Relaxed point defects in BaGeCuAgS4 (I-4)

Each is one defect in a periodic cell, named by the atoms that it adds and removes. Nearby atoms may have rearranged, and its site needn't be the most stable one. Unless it was free, the lattice is the bulk crystal's, which may come from another functional.

S in place of one Ag atom (Ag5Ba6Cu6Ge6S25, charge +1), loosely relaxed in r2SCAN:
48
Lattice="-6.5859 0 8.3032 -6.5859 0 -8.3032 -3.2929 -9.8788 -4.1516" pbc="T T T"
S -8.747 -8.491 -9.704
Ba -6.667 -6.554 -8.36
Ge -9.768 -9.849 -8.31
S -8.356 -4.271 -6.954
S -10.868 -8.537 -6.754
S -9.395 -7.091 -6.381
Cu -6.547 -3.079 -6.272
S -12.119 -5.141 -5.499
S -5.492 -5.148 -5.482
S -7.678 -8.02 -5.425
S -7.809 -1.291 -5.305
Ba -3.377 -9.875 -4.167
Ge -13.185 -6.594 -4.233
Ba -9.925 -3.385 -4.188
Ge -6.603 -6.441 -4.092
S -11.788 -7.712 -2.898
S -5.274 -7.735 -2.877
S -7.997 -5.404 -2.751
S -5.144 -1.137 -2.82
Ag -13.163 -9.801 -2.286
Cu -3.138 -0.148 -2.266
Ag -13.238 -3.42 -2.202
Cu -3.373 -6.607 -2.129
Ag -6.524 -3.292 -2.068
Cu -9.922 -6.602 -1.984
Cu -10.206 -0.217 -1.723
S -11.069 -4.666 -1.32
S -4.424 -4.694 -1.261
S -2.104 -1.963 -1.349
S -8.719 -1.868 -1.304
S -8.719 -8.48 -1.229
Ge -9.917 -3.275 -0.029
Ge -3.251 -3.29 0.025
Ba -6.552 -6.581 0.067
Ba -6.576 -0.042 0.139
S -11.268 -8.673 1.301
S -8.542 -4.446 1.26
S -4.66 -2.16 1.335
S -11.239 -2.057 1.304
Ag -9.929 -6.524 1.94
Ag -3.352 -0.029 2.104
Cu -6.695 -3.258 2.204
S -7.725 -8.037 2.765
S -7.79 -1.352 2.853
Ba -9.876 -3.325 4.13
Ge -6.609 -0.009 4.171
S -8.033 -5.517 5.396
S -5.308 -1.277 5.449

S in place of one Ba atom (Ag6Ba5Cu6Ge6S25, charge -2), loosely relaxed in r2SCAN:
48
Lattice="-6.5859 0 8.3032 -6.5859 0 -8.3032 -3.2929 -9.8788 -4.1516" pbc="T T T"
S -8.779 -8.489 -9.415
S -8.502 -4.471 -7.042
S -11.263 -8.736 -6.904
Ag -9.785 -6.644 -6.397
Cu -6.629 -3.266 -6.33
Cu -13.163 -9.837 -6.182
Cu -5.794 -9.554 -5.688
S -5.379 -5.164 -5.608
S -7.602 -8.014 -5.479
S -12.042 -5.331 -5.51
S -14.363 -8.078 -5.244
S -7.773 -1.627 -5.109
Ge -6.535 -6.489 -4.288
Ge -13.118 -6.653 -4.063
Ba -10.023 -3.456 -4.115
Ge -6.605 -0.091 -4.03
S -4.812 -9.346 -3.661
Ag -15.328 -9.551 -3.433
S -5.006 -7.452 -2.862
S -7.894 -5.432 -2.884
S -11.676 -7.767 -2.811
S -14.416 -5.38 -2.806
S -5.204 -1.211 -2.74
Ag -6.713 -3.22 -2.367
Cu -9.752 -6.682 -2.137
Cu -3.04 -6.533 -2.011
S -8.491 -8.625 -1.443
S -4.448 -4.772 -1.355
S -2.149 -1.988 -1.446
S -10.891 -4.786 -1.306
S -8.741 -1.915 -1.235
Ag -12.963 -2.005 -0.757
Ba -13.112 -6.593 -0.072
Ge -3.29 -3.349 -0.102
Ba -6.595 -6.613 0.04
Ge -9.88 -3.337 0.009
Ba -6.56 -0.036 0
S -11.065 -8.595 1.04
S -4.738 -2.309 1.209
S -11.346 -2.141 1.229
S -8.514 -4.484 1.365
Ag -9.736 -6.682 2.01
Ag -3.253 -0.442 2.113
Cu -6.588 -3.398 2.153
S -7.616 -1.454 2.817
Ba -9.852 -3.278 4.135
Ge -6.436 -0.057 4.061
S -5.067 -1.135 5.422

S in place of one Ba atom (Ag6Ba5Cu6Ge6S25, charge -4), loosely relaxed in r2SCAN:
48
Lattice="-6.5859 0 8.3032 -6.5859 0 -8.3032 -3.2929 -9.8788 -4.1516" pbc="T T T"
S -9.384 -9.752 -11.771
S -8.704 -8.286 -8.927
S -8.482 -4.461 -6.971
S -11.367 -8.792 -6.882
Cu -13.378 -9.759 -6.304
Ag -9.778 -6.709 -6.319
Cu -6.549 -3.291 -6.088
S -12.005 -5.226 -5.591
S -5.473 -5.243 -5.358
S -7.722 -7.977 -5.288
S -7.754 -1.522 -5.229
Ge -13.262 -6.571 -4.31
Ba -9.999 -3.361 -4.188
Ge -6.637 -0.058 -3.997
Ge -6.43 -6.706 -3.805
S -4.33 -8.285 -3.319
S -11.869 -7.743 -3.021
S -14.52 -5.498 -2.856
S -8.077 -5.316 -2.871
S -5.25 -1.298 -2.749
Ag -13.644 -9.465 -2.539
Ag -6.826 -3.232 -2.351
Cu -3.204 -6.749 -1.993
Cu -9.955 -6.396 -1.969
Cu -3.393 -0.031 -1.802
S -8.922 -8.365 -1.472
S -4.415 -4.877 -1.386
S -2.216 -1.994 -1.357
S -11.14 -4.55 -1.344
S -8.915 -1.808 -1.281
Ag -12.93 -1.497 -1.131
Ge -9.997 -9.846 -0.201
Ba -6.606 -6.702 -0.194
Ge -3.297 -3.459 -0.082
Ge -9.87 -3.333 0.03
Ba -6.633 -0.036 -0.025
Ba -13.027 -6.473 0.091
S -11.475 -8.901 1.136
S -8.37 -4.533 1.126
Ag -2.622 -0.389 1.059
S -4.642 -2.201 1.188
S -11.173 -2.289 1.467
Cu -6.579 -3.304 1.9
S -7.834 -7.773 2.541
Ag -10.282 -7.158 2.64
S -7.759 -1.443 2.678
Ba -9.821 -3.407 4.115
S -5.118 -1.04 5.063

S in place of one Ba atom (Ag6Ba5Cu6Ge6S25, charge -1, atomic moments summing to 0.8 μB), loosely relaxed in r2SCAN:
48
Lattice="-6.5859 0 8.3032 -6.5859 0 -8.3032 -3.2929 -9.8788 -4.1516" pbc="T T T"
S -8.777 -8.491 -9.444
S -8.512 -4.491 -7.021
S -11.261 -8.738 -6.918
Ag -9.8 -6.66 -6.394
Cu -6.635 -3.247 -6.343
Cu -13.154 -9.842 -6.187
Cu -5.822 -9.61 -5.688
S -5.408 -5.135 -5.631
S -7.609 -8.019 -5.488
S -12.04 -5.339 -5.512
S -14.355 -8.074 -5.263
S -7.777 -1.614 -5.131
Ge -6.559 -6.472 -4.318
Ge -13.123 -6.652 -4.062
Ba -10.019 -3.468 -4.093
Ge -6.595 -0.078 -4.044
S -4.855 -9.377 -3.658
Ag -15.305 -9.546 -3.467
S -4.942 -7.444 -2.979
S -7.881 -5.439 -2.871
S -11.652 -1.137 -2.868
S -11.676 -7.759 -2.813
S -14.42 -5.37 -2.808
S -5.199 -1.201 -2.751
Ag -6.712 -3.207 -2.372
Cu -9.754 -6.674 -2.132
Cu -3.045 -6.53 -2.014
S -8.501 -8.614 -1.415
S -4.442 -4.766 -1.371
S -2.128 -2.02 -1.416
S -10.881 -4.795 -1.281
S -8.741 -1.919 -1.228
Ag -12.928 -2.024 -0.773
Ba -13.12 -6.603 -0.086
Ge -3.297 -3.368 -0.078
Ba -6.58 -6.602 0.023
Ge -9.87 -3.34 0.025
Ba -6.57 -0.03 0.009
S -11.071 -8.6 1.091
S -4.747 -2.308 1.215
S -11.346 -2.133 1.241
S -8.504 -4.481 1.386
Ag -9.73 -6.663 1.985
Cu -6.589 -3.393 2.2
Ag -3.281 -0.431 2.152
S -7.619 -1.438 2.832
Ba -9.844 -3.274 4.144
Ge -6.437 -0.054 4.083

S in place of one Ba atom (Ag6Ba5Cu6Ge6S25, charge -3, atomic moments summing to 0.7 μB), loosely relaxed in r2SCAN:
48
Lattice="-6.5859 0 8.3032 -6.5859 0 -8.3032 -3.2929 -9.8788 -4.1516" pbc="T T T"
S -8.677 -8.343 -9.011
S -8.502 -4.48 -6.952
S -11.368 -8.783 -6.934
Cu -13.365 -9.767 -6.359
Ag -9.866 -6.688 -6.195
Cu -6.561 -3.35 -6.155
S -11.986 -5.209 -5.488
S -5.431 -5.249 -5.393
S -7.661 -1.461 -5.382
S -7.745 -7.954 -5.313
Ge -13.263 -6.578 -4.257
Ba -9.96 -3.241 -4.2
Ge -6.622 -0.061 -4.012
Ge -6.46 -6.674 -3.865
S -15.929 -9.417 -3.8
S -4.431 -8.208 -3.291
S -11.949 -7.818 -2.96
S -8.063 -5.317 -2.903
S -5.244 -1.29 -2.744
Ag -13.715 -9.637 -2.439
Ag -6.738 -3.285 -2.321
Cu -3.219 -6.736 -1.96
Cu -9.893 -6.468 -1.943
Cu -3.376 -0.017 -1.795
S -8.877 -8.423 -1.408
S -4.414 -4.837 -1.381
S -11.076 -4.606 -1.395
S -2.185 -1.982 -1.327
S -8.86 -1.819 -1.325
Ag -12.923 -1.791 -0.772
Ba -6.615 -6.634 -0.163
Ge -3.294 -3.442 -0.058
Ba -13.055 -6.453 0.045
Ge -9.839 -3.341 -0.046
Ba -6.644 -0.023 -0.005
Ag -2.65 -0.384 1.001
S -11.511 -8.877 1.114
S -8.406 -4.493 1.174
S -4.65 -2.193 1.199
S -11.263 -2.252 1.295
Cu -6.558 -3.33 1.958
S -7.784 -7.75 2.518
Ag -10.261 -7.158 2.543
S -7.735 -1.454 2.703
Ge -6.694 -0.004 4.027
Ba -9.826 -3.362 4.091
S -5.214 -1.096 5.263
S -7.984 -5.492 5.442

S in place of one Cu atom (Ag6Ba6Cu5Ge6S25, charge +1), loosely relaxed in r2SCAN:
48
Lattice="-6.5859 0 8.3032 -6.5859 0 -8.3032 -3.2929 -9.8788 -4.1516" pbc="T T T"
S -8.731 -8.593 -9.893
Ge -9.966 -9.846 -8.324
S -8.54 -4.469 -7.106
S -11.254 -8.658 -6.991
Cu -6.539 -9.826 -6.269
Cu -13.183 -9.774 -6.164
Ag -9.834 -6.563 -6.235
Cu -6.672 -3.322 -6.223
S -7.772 -1.374 -5.482
S -7.702 -7.951 -5.43
S -11.977 -5.222 -5.388
S -5.437 -5.194 -5.395
Ba -9.79 -9.847 -4.138
Ge -13.143 -6.587 -4.089
Ge -6.61 -6.555 -4.102
Ba -9.842 -3.323 -4.119
Ba -3.3 -3.28 -4.122
S -5.126 -0.977 -2.995
S -11.802 -7.812 -2.794
S -7.987 -5.448 -2.789
S -5.389 -7.94 -2.71
S -14.399 -5.352 -2.705
S -3.242 -7.012 -2.377
Cu -9.885 -6.607 -2.098
Ag -13.119 -3.188 -2.068
Ag -6.672 -3.029 -1.847
S -4.696 -4.43 -1.412
S -8.706 -8.486 -1.269
S -11.022 -4.686 -1.283
S -2.171 -1.897 -1.337
S -8.75 -1.827 -1.223
Ge -3.376 -3.276 -0.067
Ba -13.154 -6.613 0.018
Ba -6.589 -6.517 0.03
Ge -9.891 -3.301 0.027
S -11.22 -8.703 1.308
S -11.296 -2.152 1.32
S -4.696 -2.187 1.349
S -8.515 -4.431 1.362
Ag -9.651 -0.208 1.741
Ag -9.894 -6.561 2.031
Cu -6.572 -3.366 2.138
Ag -3.44 -0.167 2.236
S -7.747 -7.915 2.89
S -7.67 -1.444 2.902
Ge -6.554 -0.005 4.164
S -5.133 -1.13 5.459
Ba -6.628 -0.034 8.201

S in place of one Ge atom (Ag6Ba6Cu6Ge5S25, charge +2), relaxed in r2SCAN:
48
Lattice="-6.5859 0 8.3032 -6.5859 0 -8.3032 -3.2929 -9.8788 -4.1516" pbc="T T T"
S -8.954 -8.437 -9.569
S -9.905 -9.844 -8.341
Ba -6.629 -6.575 -8.286
S -11.318 -8.945 -7.024
S -8.419 -4.294 -7.029
Cu -6.544 -9.853 -6.324
Cu -6.558 -3.255 -6.276
Ag -9.92 -6.609 -5.877
S -7.811 -7.904 -5.482
S -5.452 -5.175 -5.478
S -11.97 -5.247 -5.405
S -7.576 -1.359 -5.441
Ge -13.161 -6.668 -4.156
Ge -6.641 -6.526 -4.175
Ba -9.847 -3.281 -4.126
S -5.234 -7.748 -2.945
S -5.152 -0.959 -2.912
S -11.839 -7.804 -2.777
S -7.99 -5.438 -2.801
Ag -6.595 -9.832 -2.226
Cu -3.381 -6.518 -2.17
Ag -13.192 -3.379 -2.14
Cu -9.928 -0.074 -2.067
Cu -9.892 -6.616 -1.974
Ag -6.572 -3.306 -1.906
S -2.188 -1.857 -1.427
S -8.72 -8.499 -1.253
S -11.046 -4.701 -1.278
S -4.464 -4.611 -1.283
S -8.667 -1.948 -1.281
Ba -6.544 -6.595 -0.025
Ge -9.85 -3.332 0
Ge -3.275 -3.203 -0.017
Ba -6.567 -0.022 0.077
S -11.231 -8.681 1.304
S -8.467 -4.481 1.316
S -11.203 -2.104 1.289
S -4.616 -2.102 1.366
Ag -9.898 -6.55 1.862
Ag -9.83 -0.05 1.874
Cu -6.548 -3.313 2.118
S -7.653 -8.031 2.754
S -7.707 -1.437 2.884
Ba -9.887 -3.307 4.121
Ge -6.577 -0.029 4.166
S -8.014 -5.532 5.443
S -5.231 -1.228 5.487
Ba -6.583 -0.003 8.221

S in place of one Ge atom (Ag6Ba6Cu6Ge5S25, charge +1, atomic moments summing to 0.8 μB), relaxed in r2SCAN:
48
Lattice="-6.5859 0 8.3032 -6.5859 0 -8.3032 -3.2929 -9.8788 -4.1516" pbc="T T T"
S -8.92 -8.465 -9.646
S -9.973 -9.854 -8.455
Ba -6.639 -6.601 -8.3
S -11.308 -8.838 -7.135
S -8.439 -4.389 -6.941
Cu -13.202 -9.867 -6.282
Cu -6.608 -3.193 -6.28
Ag -9.931 -6.648 -6.048
S -7.747 -1.256 -5.562
S -7.784 -7.933 -5.494
S -5.446 -5.154 -5.485
S -11.965 -5.225 -5.438
Ge -13.165 -6.619 -4.178
Ge -6.632 -6.528 -4.203
Ba -9.865 -3.273 -4.132
Ba -3.314 -3.293 -4.122
S -5.245 -7.732 -2.941
S -11.831 -7.778 -2.828
S -7.962 -5.399 -2.823
S -5.035 -1.256 -2.492
Ag -6.681 -9.795 -2.252
Cu -3.334 -6.551 -2.121
Cu -9.894 -6.573 -2.023
Ag -13.111 -3.362 -2.025
Ag -6.545 -3.3 -2.046
Cu -3.168 -0.136 -2.05
S -8.764 -8.466 -1.276
S -11.048 -4.694 -1.256
S -2.006 -1.988 -1.285
S -8.735 -1.9 -1.303
S -4.408 -4.717 -1.232
Ba -6.606 -6.565 -0.039
Ge -9.871 -3.286 0.009
Ge -3.253 -3.299 0.029
Ba -6.581 -0.037 0.028
S -11.267 -8.72 1.324
S -8.479 -4.442 1.304
S -11.233 -2.092 1.318
S -4.623 -2.135 1.34
Ag -9.82 -0.031 1.906
Ag -9.91 -6.537 1.983
Cu -6.561 -3.306 2.072
S -7.69 -7.968 2.748
S -7.727 -1.433 2.88
Ba -9.828 -9.827 4.081
Ge -6.599 -0.016 4.151
S -7.989 -5.494 5.427
S -5.211 -1.17 5.451

Ag in place of one S atom (Ag7Ba6Cu6Ge6S23, charge +1), loosely relaxed in r2SCAN:
48
Lattice="-6.5859 0 8.3032 -6.5859 0 -8.3032 -3.2929 -9.8788 -4.1516" pbc="T T T"
Ag -8.593 -8.091 -9.975
Ge -9.692 -9.737 -8.472
S -11.185 -8.718 -7.057
S -8.571 -4.527 -7.005
Ag -9.897 -6.627 -6.436
Cu -13.106 -9.823 -6.324
Cu -6.689 -3.332 -6.067
S -7.678 -7.992 -5.464
S -7.695 -1.345 -5.467
S -5.428 -5.16 -5.353
S -12.095 -5.216 -5.276
Ba -9.822 -9.855 -4.19
Ba -9.852 -3.304 -4.16
Ge -13.248 -6.678 -4.081
Ge -6.619 -6.597 -4.117
S -5.15 -1.108 -2.927
S -5.222 -7.803 -2.848
S -7.977 -5.443 -2.797
S -11.892 -7.831 -2.719
S -14.696 -5.707 -2.623
Cu -3.688 -6.262 -2.398
Ag -6.69 -3.138 -2.153
Cu -3.258 -0.027 -2.195
Cu -9.897 -6.588 -2.011
Ag -13.094 -3.245 -1.814
S -8.71 -8.483 -1.317
S -11.042 -4.641 -1.312
S -4.653 -4.515 -1.348
S -2.094 -2.027 -1.342
S -8.724 -1.854 -1.29
Ba -0.078 -0.087 -0.066
Ba -6.588 -6.593 0.045
Ge -9.859 -3.26 0.008
Ge -3.332 -3.318 -0.012
Ba -13.007 -6.537 0.189
S -11.212 -8.775 1.323
S -8.513 -4.456 1.314
S -4.675 -2.172 1.324
S -11.255 -2.128 1.339
Ag -9.788 -0.13 1.857
Ag -9.86 -6.595 2.082
Cu -6.576 -3.355 2.145
Ag -3.31 -0.093 2.252
S -7.667 -1.419 2.843
S -7.762 -8.037 2.875
Ge -6.532 -0.02 4.134
Ba -9.817 -3.253 4.163
S -5.122 -1.144 5.422

Ag in place of one S atom (Ag7Ba6Cu6Ge6S23, charge -1), relaxed in r2SCAN:
48
Lattice="-6.5859 0 8.3032 -6.5859 0 -8.3032 -3.2929 -9.8788 -4.1516" pbc="T T T"
Ag -8.512 -8.233 -10.1
Ge -9.877 -9.565 -8.414
S -8.553 -4.594 -7.072
S -11.338 -8.691 -6.759
Ag -9.907 -6.643 -6.266
Cu -6.734 -3.329 -6.276
Cu -13.257 -9.845 -6.193
S -7.629 -8.007 -5.396
S -5.403 -5.199 -5.412
S -7.762 -1.389 -5.418
S -12.13 -5.154 -5.341
Ba -9.829 -3.373 -4.165
Ba -3.333 -3.163 -4.16
Ge -13.191 -6.65 -4.063
Ge -6.484 -6.625 -4.1
S -11.604 -7.674 -2.896
S -5.251 -1.044 -2.916
S -5.08 -7.777 -2.782
S -7.819 -5.417 -2.788
S -14.594 -5.51 -2.681
Cu -3.509 -6.226 -2.366
Cu -9.741 -6.526 -2.338
Ag -6.696 -3.063 -2.159
Ag -13.126 -3.323 -2.073
Cu -3.316 -0.043 -2.141
S -11.005 -4.725 -1.381
S -4.635 -4.517 -1.358
S -8.657 -8.505 -1.32
S -2.14 -1.969 -1.316
S -8.808 -1.885 -1.251
Ba -13.012 -6.671 0.031
Ge -9.932 -3.347 -0.007
Ge -3.336 -3.318 -0.013
Ba -13.159 -0.133 -0.021
Ba -6.549 -0.026 -0.037
Ba -6.563 -6.593 0.098
S -11.194 -8.799 1.346
S -8.523 -4.463 1.298
S -11.358 -2.297 1.313
S -4.683 -2.209 1.347
Cu -6.638 -3.326 2.088
Ag -9.858 -0.081 2.178
Ag -9.899 -6.57 2.257
Ag -3.309 -0.116 2.378
S -7.706 -1.387 2.787
S -7.841 -7.945 2.915
Ge -6.555 -0.016 4.109
S -5.167 -1.204 5.382

Ag in place of one S atom (Ag7Ba6Cu6Ge6S23, charge -3), relaxed in r2SCAN:
48
Lattice="-6.5859 0 8.3032 -6.5859 0 -8.3032 -3.2929 -9.8788 -4.1516" pbc="T T T"
Ag -8.644 -8.303 -9.805
Ba -6.594 -0.065 -8.231
S -8.548 -4.533 -7.127
S -11.434 -8.782 -6.847
Ag -9.892 -6.731 -6.819
Cu -13.365 -9.774 -6.182
Cu -6.673 -3.476 -6.247
S -7.887 -8.009 -5.888
S -12.071 -5.19 -5.526
S -7.856 -1.542 -5.452
S -5.437 -5.349 -5.378
Ba -9.837 -9.845 -4.246
Ba -9.855 -3.468 -4.184
Ba -3.407 -3.259 -4.158
Ge -6.595 -0.006 -4.155
Ge -6.481 -7.082 -4.129
Ge -13.132 -6.55 -4.122
S -11.605 -7.622 -2.931
S -7.832 -5.522 -2.888
S -14.411 -5.243 -2.792
S -5.417 -1.414 -2.728
S -4.532 -7.766 -2.282
Cu -9.761 -6.488 -2.272
Cu -3.504 -0.066 -2.288
Ag -6.972 -3.297 -2.25
Ag -13.122 -3.151 -2.169
Cu -3.17 -6.041 -2.047
Ag -6.454 -9.757 -1.779
Ag -13.14 -9.851 -1.623
S -8.675 -8.496 -1.352
S -10.983 -4.652 -1.345
S -4.567 -4.47 -1.278
S -2.177 -1.811 -1.32
S -8.88 -1.783 -1.179
Ba -12.971 -6.582 0.005
Ba -6.543 -6.582 -0.018
Ge -9.938 -3.286 0.043
Ge -3.322 -3.187 0.004
S -11.191 -8.807 1.336
S -8.485 -4.416 1.289
S -11.389 -2.28 1.377
S -4.66 -2.096 1.393
Cu -6.573 -3.283 2.007
Ag -9.918 -6.544 2.332
S -7.726 -1.398 2.803
S -7.871 -7.879 2.966
Ge -6.565 -0.007 4.093
S -5.141 -1.183 5.332

Ag in place of one S atom (Ag7Ba6Cu6Ge6S23, charge -2, atomic moments summing to 0.6 μB), relaxed in r2SCAN:
48
Lattice="-6.5859 0 8.3032 -6.5859 0 -8.3032 -3.2929 -9.8788 -4.1516" pbc="T T T"
Ag -8.732 -8.278 -9.743
Ba -6.625 -0.058 -8.268
S -8.543 -4.498 -7.106
S -11.361 -8.823 -6.957
Ag -9.879 -6.71 -6.837
Cu -13.312 -9.779 -6.227
Cu -6.634 -3.445 -6.238
S -7.89 -8.014 -5.893
S -12.057 -5.2 -5.51
S -5.438 -5.337 -5.4
S -7.812 -1.51 -5.444
Ba -9.829 -9.829 -4.236
Ba -9.854 -3.443 -4.17
Ba -3.369 -3.303 -4.171
Ge -6.539 -0.081 -4.163
Ge -6.5 -7.061 -4.144
Ge -13.134 -6.559 -4.129
S -11.678 -7.668 -2.878
S -7.879 -5.528 -2.896
S -14.418 -5.286 -2.773
S -5.372 -1.413 -2.749
S -4.564 -7.756 -2.311
Cu -9.816 -6.498 -2.237
Ag -6.949 -3.317 -2.237
Cu -3.457 -0.067 -2.222
Cu -3.199 -6.04 -2.058
Ag -13.128 -3.169 -2.126
Ag -6.471 -9.772 -1.765
S -8.685 -8.497 -1.346
S -11.003 -4.624 -1.323
S -4.582 -4.461 -1.281
S -2.171 -1.84 -1.315
S -8.847 -1.782 -1.198
Ba -12.99 -6.561 0.042
Ba -6.547 -6.576 -0.03
Ge -9.921 -3.259 0.043
Ge -3.333 -3.192 0.011
S -11.208 -8.799 1.321
S -8.479 -4.413 1.283
S -11.352 -2.208 1.381
S -4.661 -2.087 1.4
Cu -6.577 -3.276 2.022
Ag -9.897 -6.552 2.278
Ag -9.915 -0.001 2.482
S -7.75 -1.376 2.808
S -7.835 -7.919 2.958
Ge -6.567 -0.008 4.098
S -5.15 -1.177 5.348

Ag in place of one S atom (Ag7Ba6Cu6Ge6S23, charge -4, atomic moments summing to 0.7 μB), relaxed in r2SCAN:
48
Lattice="-6.5859 0 8.3032 -6.5859 0 -8.3032 -3.2929 -9.8788 -4.1516" pbc="T T T"
Ag -8.59 -8.263 -10.097
Ge -9.742 -9.775 -8.415
S -8.484 -4.42 -7.086
S -11.363 -8.882 -6.984
Cu -6.831 -9.764 -6.566
Cu -6.578 -3.357 -6.353
S -8.039 -7.846 -5.956
Ag -10.204 -6.622 -5.992
S -5.397 -5.296 -5.478
S -7.711 -1.45 -5.443
S -12.173 -5.357 -5.247
Ba -9.767 -9.852 -4.231
Ge -6.433 -7.05 -4.215
Ba -9.862 -3.521 -4.215
Ba -3.326 -3.292 -4.152
Ge -13.55 -7.159 -3.714
S -7.73 -5.518 -2.9
S -5.305 -1.314 -2.874
S -11.452 -7.743 -2.706
S -14.499 -5.198 -2.589
Cu -10.041 -0.029 -2.468
S -4.558 -7.732 -2.309
Cu -9.672 -6.457 -2.317
Ag -6.883 -3.238 -2.206
Ag -13.297 -3.122 -2.158
Cu -3.299 -5.968 -1.995
Ag -6.398 -9.798 -1.26
S -8.577 -8.573 -1.295
S -10.922 -4.666 -1.338
S -8.809 -1.794 -1.261
S -2.281 -1.721 -1.257
S -4.65 -4.369 -1.188
Ba -13.034 -6.516 -0.022
Ge -9.865 -3.272 0.002
Ba -6.499 -6.552 0.093
Ge -3.321 -3.141 0.079
S -11.356 -8.868 1.23
S -8.432 -4.365 1.302
S -11.307 -2.163 1.292
S -4.665 -2.093 1.483
Cu -6.424 -3.469 2.091
Ag -9.791 -0.011 2.209
Ag -9.877 -6.476 2.282
S -7.996 -8.041 2.462
S -7.725 -1.447 2.761
Ba -9.916 -9.874 4.058
Ge -6.611 -0.037 4.052
S -5.254 -1.329 5.286

Ag in place of one Ba atom (Ag7Ba5Cu6Ge6S24, charge -1), loosely relaxed in r2SCAN:
48
Lattice="-6.5859 0 8.3032 -6.5859 0 -8.3032 -3.2929 -9.8788 -4.1516" pbc="T T T"
S -8.74 -8.431 -9.472
Ge -9.88 -9.875 -8.258
S -8.479 -4.452 -6.978
S -11.264 -8.71 -6.932
Ag -9.872 -6.567 -6.265
Cu -13.18 -9.855 -6.248
Cu -6.57 -3.249 -6.213
S -7.719 -7.961 -5.465
S -12.11 -5.251 -5.489
S -5.398 -5.176 -5.454
S -7.737 -1.437 -5.319
Ge -6.502 -6.629 -4.159
Ba -9.894 -3.368 -4.152
Ge -13.248 -6.629 -4.136
S -5.054 -7.838 -2.995
S -11.803 -7.749 -2.854
S -7.884 -5.475 -2.821
S -5.185 -1.156 -2.799
Ag -13.37 -9.832 -2.222
Cu -9.869 -6.593 -2.088
Ag -6.603 -3.289 -2.078
Ag -13.18 -3.246 -2.051
Cu -3.29 -0.003 -2.081
Cu -3.335 -6.589 -2.047
S -8.694 -8.5 -1.359
S -11.036 -4.685 -1.34
S -4.414 -4.627 -1.302
S -8.738 -1.905 -1.325
S -2.034 -1.791 -1.156
Ba -13.14 -6.585 0.021
Ba -6.579 -6.601 -0.008
Ge -9.946 -3.249 -0.022
Ge -3.245 -3.249 0.023
Ba -6.58 0 -0.001
S -11.399 -2.04 1.146
S -11.24 -8.765 1.277
S -8.561 -4.43 1.287
S -4.661 -2.143 1.343
Cu -6.62 -3.287 2.031
Ag -3.116 -0.028 1.968
Ag -9.883 -6.627 2.136
S -7.773 -1.363 2.768
S -7.869 -8.087 2.98
Ge -6.584 -0.007 4.074
Ba -9.869 -3.25 4.15
S -5.177 -1.156 5.356
S -7.982 -5.42 5.492
Ag -6.542 -0.034 7.671

Ba in place of one S atom (Ag6Ba7Cu6Ge6S23, charge +4), loosely relaxed in r2SCAN:
48
Lattice="-6.5859 0 8.3032 -6.5859 0 -8.3032 -3.2929 -9.8788 -4.1516" pbc="T T T"
Ba -8.892 -8.713 -8.939
S -8.459 -4.466 -7.084
S -11.253 -8.776 -6.923
Cu -13.412 -9.663 -6.254
Cu -6.483 -9.844 -6.172
Cu -6.67 -3.226 -6.172
Ag -9.887 -6.464 -6.045
S -7.682 -7.891 -5.662
S -12.066 -5.28 -5.373
S -5.366 -5.059 -5.356
S -7.64 -1.277 -5.393
Ba -9.894 -3.319 -4.358
Ge -6.532 -6.584 -4.227
Ge -13.244 -6.637 -4.054
Ba -9.656 -9.715 -4.023
Ge -7.419 -1.054 -3.134
S -5.112 -7.847 -3.005
S -7.949 -5.469 -2.917
S -11.923 -7.829 -2.706
Cu -3.546 -6.297 -2.582
S -14.606 -5.573 -2.622
S -5.243 -1.266 -2.637
Ag -6.42 -3.529 -2.452
Ag -13.147 -3.267 -2.24
Cu -9.919 -6.561 -2.021
S -10.869 -4.483 -1.549
S -2.183 -1.96 -1.457
S -8.688 -8.404 -1.299
S -4.504 -4.724 -1.265
S -8.848 -1.443 -1.087
Ge -9.877 -9.844 -0.088
Ge -3.288 -3.305 -0.059
Ge -9.812 -3.234 -0.039
Ba -6.619 -6.588 0.057
Ba -12.744 -6.203 0.079
S -11.267 -8.69 1.216
S -8.445 -4.383 1.242
S -4.613 -2.151 1.278
S -11.278 -2.118 1.304
Ag -9.586 -0.26 1.461
Cu -6.486 -3.341 2.05
Ag -3.284 -0.023 2.132
Ag -9.893 -6.464 2.247
S -7.616 -1.417 2.753
S -7.899 -7.87 2.901
Ba -9.735 -3.219 4.099
S -5.166 -1.145 5.291
Ba -6.615 -0.146 7.987

Ba in place of one S atom (Ag6Ba7Cu6Ge6S23, charge +3, atomic moments summing to 0.8 μB), loosely relaxed in r2SCAN:
48
Lattice="-6.5859 0 8.3032 -6.5859 0 -8.3032 -3.2929 -9.8788 -4.1516" pbc="T T T"
Ba -8.912 -8.725 -8.953
S -8.479 -4.504 -7.091
S -11.245 -8.802 -6.972
Cu -13.345 -9.69 -6.222
Cu -6.726 -3.2 -6.245
Ag -9.925 -6.53 -6.072
S -7.669 -7.894 -5.68
S -7.635 -1.144 -5.633
S -5.405 -5.037 -5.359
S -12.047 -5.261 -5.328
Ba -9.846 -3.291 -4.365
Ge -6.554 -6.576 -4.234
Ba -9.647 -9.747 -4.085
Ge -13.228 -6.636 -4.037
Ge -7.482 -1.147 -3.285
S -5.115 -7.823 -3.032
S -7.973 -5.476 -2.915
S -5.2 -1.196 -2.799
S -11.874 -7.812 -2.71
Cu -3.552 -6.289 -2.588
S -14.604 -5.598 -2.6
Ag -6.464 -3.496 -2.434
Ag -13.118 -3.263 -2.164
Cu -9.909 -6.545 -2.066
Cu -3.221 -0.013 -2.137
S -10.855 -4.443 -1.503
S -2.144 -1.981 -1.431
S -8.684 -8.416 -1.313
S -4.526 -4.702 -1.297
S -8.9 -1.403 -0.841
Ge -9.839 -9.854 -0.067
Ge -3.29 -3.319 -0.065
Ba -6.612 -6.595 0.067
Ba -12.731 -6.227 0.068
Ge -9.85 -3.187 0.06
S -11.243 -8.706 1.232
S -8.468 -4.407 1.279
S -4.639 -2.181 1.262
S -11.325 -2.119 1.417
Ag -9.54 -0.261 1.53
Cu -6.501 -3.365 2.063
Ag -3.322 -0.013 2.162
Ag -9.899 -6.466 2.293
S -7.589 -1.436 2.801
S -7.864 -7.87 2.902
Ba -9.736 -3.222 4.126
S -5.116 -1.137 5.313
Ba -6.593 -0.141 8.001
